Relaxed structures: I4/mmm In(001) on I-43d Bi4Si3O12(100)

10 cells of In(001) on 1 of Bi4Si3O12(100), with [3-10] along [001]; the film is strained by −2.1% and −2.1% in the plane and +4.7% along its normal. The learned potential PET-MAD placed the film on the substrate, for up to three pairs of terminations. DFT then relaxed up to 6 Å on each side of the interface, with the rest of the substrate held and the rest of the film rigid, and the same atoms of each slab alone.

The interface (32 Bi, 50 In, 96 O and 24 Si atoms), relaxed in r2SCAN+rVV10:
202
Lattice="10.2388 0 0 0 10.2388 0 0 0 46.08" pbc="T T F"
O 5.059 0.026 6.699
O 3.492 2.33 6.659
Si 4.612 1.431 7.36
O 4.052 5.006 7.807
O 1.182 4.825 7.924
Bi 3.845 8.925 7.927
O 5.817 2.278 8.115
Bi 1.823 2.095 8.173
O 9.797 1.547 8.559
Si 2.65 5.071 8.604
O 5.632 8.186 8.567
O 3.74 0.775 8.668
O 8.189 3.725 8.92
Bi 5.773 4.239 8.915
O 7.503 6.41 9.245
Bi 9.572 5.408 9.297
O 2.654 6.431 9.474
Si 9.009 2.445 9.596
O 2.712 3.661 9.559
Si 6.514 7.585 9.772
O 3.141 9.016 10.183
O 1.729 1.225 10.356
O 7.296 8.872 10.462
Bi 5.981 0.85 10.606
O 8.119 1.488 10.588
O 10.002 3.43 10.577
Bi 9.396 9.433 10.666
O 5.53 6.952 10.939
O 5.628 3.016 11.043
Si 2.539 0.011 11.067
O 9.674 7.285 11.101
Bi 3.343 6.974 11.401
Bi 1.866 3.362 11.572
O 1.183 5.471 11.704
O 3.84 4.78 11.833
O 3.794 0.629 11.935
O 1.363 9.544 11.989
Si 5.085 3.884 12.336
Si 0.015 6.396 12.339
O 6.462 0.614 12.718
O 8.897 9.624 12.718
O 6.337 4.734 12.946
O 9.021 5.505 12.946
Bi 8.508 3.389 13.162
Bi 6.85 6.85 13.162
O 4.505 2.945 13.55
O 0.614 7.294 13.55
Si 7.679 0 13.612
O 0.386 3.174 13.674
O 4.734 7.065 13.674
Bi 4.29 0.829 14.063
Bi 0.829 9.409 14.063
O 2.174 1.342 14.278
O 2.945 8.897 14.278
O 8.293 1.218 14.506
O 7.065 9.021 14.506
Si 1.28 2.56 14.892
Si 3.84 7.679 14.892
O 8.293 3.902 15.277
O 7.065 6.337 15.277
O 2.174 3.777 15.506
O 2.945 6.462 15.506
Bi 4.29 4.29 15.721
Bi 0.829 5.949 15.721
O 0.386 1.945 16.109
O 4.734 8.293 16.109
O 4.505 2.174 16.234
Si 7.679 5.119 16.172
O 0.614 8.065 16.234
Bi 8.508 1.73 16.622
Bi 6.85 8.508 16.622
O 6.337 0.386 16.837
O 9.021 9.853 16.837
O 6.462 4.505 17.066
O 8.897 5.734 17.066
Si 5.119 1.28 17.452
Si 0 8.959 17.452
O 3.777 4.505 17.837
O 1.342 5.734 17.837
O 3.902 0.386 18.066
O 1.218 9.853 18.066
Bi 1.73 1.73 18.281
Bi 3.389 8.508 18.281
O 5.734 2.174 18.669
Si 2.56 5.119 18.731
O 9.624 8.065 18.669
O 9.853 1.945 18.794
O 5.505 8.293 18.794
Bi 5.949 4.29 19.182
Bi 9.409 5.949 19.182
O 8.065 3.777 19.397
O 7.294 6.462 19.397
O 1.945 3.902 19.626
O 3.174 6.337 19.626
Si 8.959 2.56 20.011
Si 6.399 7.679 20.011
O 1.945 1.218 20.397
O 3.174 9.021 20.397
O 8.065 1.342 20.626
O 7.294 8.897 20.626
Bi 5.949 0.829 20.841
Bi 9.409 9.409 20.841
O 9.853 3.174 21.229
O 5.505 7.065 21.229
Si 2.56 0 21.291
O 5.734 2.945 21.354
O 9.624 7.294 21.354
Bi 1.73 3.389 21.742
Bi 3.389 6.85 21.742
O 3.902 4.734 21.957
O 1.218 5.505 21.957
O 3.744 0.629 22.229
O 1.357 9.595 22.172
Si 5.114 3.844 22.584
Si 0.013 6.408 22.58
O 6.378 0.457 22.937
O 8.887 9.637 22.947
O 6.355 4.777 23.084
O 9.036 5.503 23.17
Bi 8.499 3.413 23.293
Bi 6.79 6.848 23.302
O 0.307 2.931 23.756
O 4.57 2.941 23.793
O 0.64 7.274 23.822
Si 7.65 10.201 23.82
O 4.757 7.231 23.885
Bi 4.267 0.924 24.291
Bi 0.897 9.425 24.351
O 3.016 8.992 24.615
O 8.136 1.26 24.681
O 2.191 1.413 24.679
O 7.116 9 24.786
Si 1.174 2.623 25.096
Si 3.91 7.74 25.188
O 8.493 3.954 25.461
O 6.897 6.241 25.479
O 1.88 3.951 25.638
O 3.017 6.546 25.782
Bi 1.043 5.987 26.016
O 0.232 1.965 26.301
Si 7.712 5.087 26.35
O 0.7 8.332 26.432
O 4.856 8.262 26.444
Bi 8.359 1.843 26.727
Bi 7.059 8.114 26.738
O 8.733 6.09 27.15
O 8.893 9.888 27.12
O 6.77 4.213 27.315
Bi 3.815 3.174 27.742
Si 0.03 9.162 27.651
O 1.075 10.236 28.33
In 1.169 2.128 28.363
In 4.008 7.907 28.662
O 10.001 8.179 28.933
In 4.665 0.584 29.21
In 9.479 6.067 29.21
In 2.253 5.486 29.343
In 6.54 4.18 29.432
In 9.105 2.781 30.037
In 7.554 10.211 29.977
In 6.606 7.139 30.055
In 1.526 9.031 30.169
In 3.982 3.34 30.899
In 2.916 0.766 31.96
In 1.044 3.804 32.008
In 8.774 8.024 32.144
In 9.808 0.759 32.21
In 6.494 1.94 32.19
In 8.09 4.877 32.184
In 4.783 5.878 32.212
In 1.602 6.918 32.239
In 5.521 9.045 32.223
In 4.715 0.808 34.5
In 1.643 1.832 34.5
In 8.81 2.856 34.5
In 5.739 3.88 34.5
In 2.667 4.904 34.5
In 9.834 5.928 34.5
In 6.762 6.952 34.5
In 3.691 7.976 34.5
In 0.619 8.999 34.5
In 7.786 10.023 34.5
In 9.835 0.816 36.924
In 6.763 1.84 36.924
In 3.691 2.864 36.924
In 0.62 3.888 36.924
In 7.787 4.911 36.924
In 4.715 5.935 36.924
In 1.643 6.959 36.924
In 8.811 7.983 36.924
In 5.739 9.007 36.924
In 2.667 10.031 36.924
In 4.715 0.81 39.357
In 1.644 1.834 39.357
In 8.811 2.858 39.357
In 5.739 3.882 39.357
In 2.668 4.906 39.357
In 9.835 5.93 39.357
In 6.763 6.954 39.357
In 3.692 7.978 39.357
In 0.62 9.001 39.357
In 7.787 10.025 39.357

The slab of I-43d Bi4Si3O12(100) alone (32 Bi, 96 O and 24 Si atoms), relaxed in r2SCAN+rVV10:
152
Lattice="10.2388 0 0 0 10.2388 0 0 0 35.84" pbc="T T F"
O 5.059 0.026 7.032
O 3.492 2.33 6.991
Si 4.612 1.431 7.693
O 4.052 5.006 8.139
O 1.182 4.825 8.256
Bi 3.845 8.925 8.259
O 5.817 2.278 8.447
Bi 1.823 2.095 8.505
O 9.797 1.547 8.891
Si 2.65 5.071 8.936
O 5.632 8.186 8.899
O 3.74 0.775 9.001
Bi 5.773 4.239 9.248
O 8.189 3.725 9.252
Bi 9.572 5.408 9.629
O 7.503 6.41 9.578
O 2.654 6.431 9.806
Si 9.009 2.445 9.928
O 2.712 3.661 9.891
Si 6.514 7.585 10.104
O 3.141 9.016 10.515
O 1.729 1.225 10.688
O 7.296 8.872 10.794
Bi 5.981 0.85 10.939
O 8.119 1.488 10.921
O 10.002 3.43 10.909
Bi 9.396 9.433 10.998
O 5.53 6.952 11.271
Si 2.539 0.011 11.399
O 5.628 3.016 11.375
O 9.674 7.285 11.434
Bi 3.343 6.974 11.733
Bi 1.866 3.362 11.904
O 1.183 5.471 12.036
O 3.84 4.78 12.165
O 3.794 0.629 12.268
O 1.363 9.544 12.321
Si 5.085 3.884 12.668
Si 0.015 6.396 12.671
O 6.462 0.614 13.05
O 8.897 9.624 13.05
O 6.337 4.734 13.279
O 9.021 5.505 13.279
Bi 8.508 3.389 13.494
Bi 6.85 6.85 13.494
Si 7.679 0 13.944
O 4.505 2.945 13.882
O 0.614 7.294 13.882
O 0.386 3.174 14.007
O 4.734 7.065 14.007
Bi 4.29 0.829 14.395
Bi 0.829 9.409 14.395
O 2.174 1.342 14.61
O 2.945 8.897 14.61
O 8.293 1.218 14.839
O 7.065 9.021 14.839
Si 1.28 2.56 15.224
Si 3.84 7.679 15.224
O 8.293 3.902 15.61
O 7.065 6.337 15.61
O 2.174 3.777 15.838
O 2.945 6.462 15.838
Bi 4.29 4.29 16.053
Bi 0.829 5.949 16.053
O 0.386 1.945 16.442
O 4.734 8.293 16.442
Si 7.679 5.119 16.504
O 4.505 2.174 16.566
O 0.614 8.065 16.566
Bi 8.508 1.73 16.954
Bi 6.85 8.508 16.954
O 6.337 0.386 17.17
O 9.021 9.853 17.17
O 6.462 4.505 17.398
O 8.897 5.734 17.398
Si 5.119 1.28 17.784
Si 0 8.959 17.784
O 3.777 4.505 18.169
O 1.342 5.734 18.169
O 3.902 0.386 18.398
O 1.218 9.853 18.398
Bi 1.73 1.73 18.613
Bi 3.389 8.508 18.613
O 5.734 2.174 19.001
O 9.624 8.065 19.001
O 9.853 1.945 19.126
Si 2.56 5.119 19.064
O 5.505 8.293 19.126
Bi 5.949 4.29 19.514
Bi 9.409 5.949 19.514
O 8.065 3.777 19.729
O 7.294 6.462 19.729
O 1.945 3.902 19.958
O 3.174 6.337 19.958
Si 8.959 2.56 20.343
Si 6.399 7.679 20.343
O 1.945 1.218 20.729
O 3.174 9.021 20.729
O 8.065 1.342 20.958
O 7.294 8.897 20.958
Bi 5.949 0.829 21.173
Bi 9.409 9.409 21.173
Si 2.56 0 21.623
O 9.853 3.174 21.561
O 5.505 7.065 21.561
O 5.734 2.945 21.686
O 9.624 7.294 21.686
Bi 1.73 3.389 22.074
Bi 3.389 6.85 22.074
O 3.902 4.734 22.289
O 1.218 5.505 22.289
O 1.302 9.684 22.495
O 3.755 0.622 22.555
Si 5.144 3.853 22.881
Si 0.035 6.423 22.921
O 8.881 9.565 23.292
O 6.488 0.573 23.357
O 6.345 4.8 23.437
O 9.009 5.571 23.534
Bi 6.891 6.911 23.62
Bi 8.61 3.464 23.816
O 0.753 7.323 24.037
O 4.553 2.986 24.119
Si 7.699 10.185 24.246
O 0.505 3.426 24.277
O 4.753 7.228 24.301
Bi 0.72 9.351 24.595
Bi 4.122 0.881 24.655
O 2.902 9.051 24.733
O 2.087 1.5 25.006
O 8.455 1.072 25.176
O 7.16 8.941 25.154
Si 3.867 7.988 25.495
Si 1.374 2.865 25.571
Bi 4.225 4.945 25.72
O 7.038 6.282 25.697
O 8.047 3.766 25.884
O 2.459 3.916 26.154
O 3.169 6.795 26.337
O 9.644 7.955 26.391
O 4.783 8.956 26.437
Si 7.298 4.965 26.68
O 0.334 2.7 26.791
Bi 6.625 8.094 27.073
Bi 8.888 1.611 27.216
O 5.826 4.56 27.229
Bi 0.07 6.21 27.429
O 0.143 0.063 27.47
O 8.327 5.563 27.809
Si 9.589 8.928 27.761
O 8.052 9.475 27.96
O 10.146 7.811 28.819

The strained slab of I4/mmm In(001) alone (50 In atoms), relaxed in r2SCAN+rVV10:
50
Lattice="10.2388 0 0 0 10.2388 0 0 0 23.04" pbc="T T F"
In 4.652 0.852 6.788
In 1.58 1.876 6.788
In 8.747 2.9 6.788
In 5.676 3.924 6.788
In 2.604 4.948 6.788
In 9.771 5.972 6.788
In 6.699 6.996 6.788
In 3.628 8.02 6.788
In 0.556 9.043 6.788
In 7.723 10.067 6.788
In 9.772 0.853 9.19
In 6.7 1.877 9.19
In 3.628 2.9 9.19
In 0.557 3.924 9.19
In 7.724 4.948 9.19
In 4.652 5.972 9.19
In 1.581 6.996 9.19
In 8.748 8.02 9.19
In 5.676 9.044 9.19
In 2.604 10.068 9.19
In 4.654 0.855 11.518
In 1.582 1.879 11.518
In 8.749 2.902 11.518
In 5.678 3.926 11.518
In 2.606 4.95 11.518
In 9.773 5.974 11.518
In 6.702 6.998 11.518
In 3.63 8.022 11.518
In 0.558 9.046 11.518
In 7.726 10.07 11.518
In 9.774 0.862 13.943
In 6.702 1.886 13.943
In 3.631 2.91 13.943
In 0.559 3.934 13.943
In 7.726 4.957 13.943
In 4.654 5.981 13.943
In 1.583 7.005 13.943
In 8.75 8.029 13.943
In 5.678 9.053 13.943
In 2.607 10.077 13.943
In 4.655 0.857 16.375
In 1.583 1.88 16.375
In 8.75 2.904 16.375
In 5.679 3.928 16.375
In 2.607 4.952 16.375
In 9.774 5.976 16.375
In 6.702 7 16.375
In 3.631 8.024 16.375
In 0.559 9.047 16.375
In 7.726 10.071 16.375
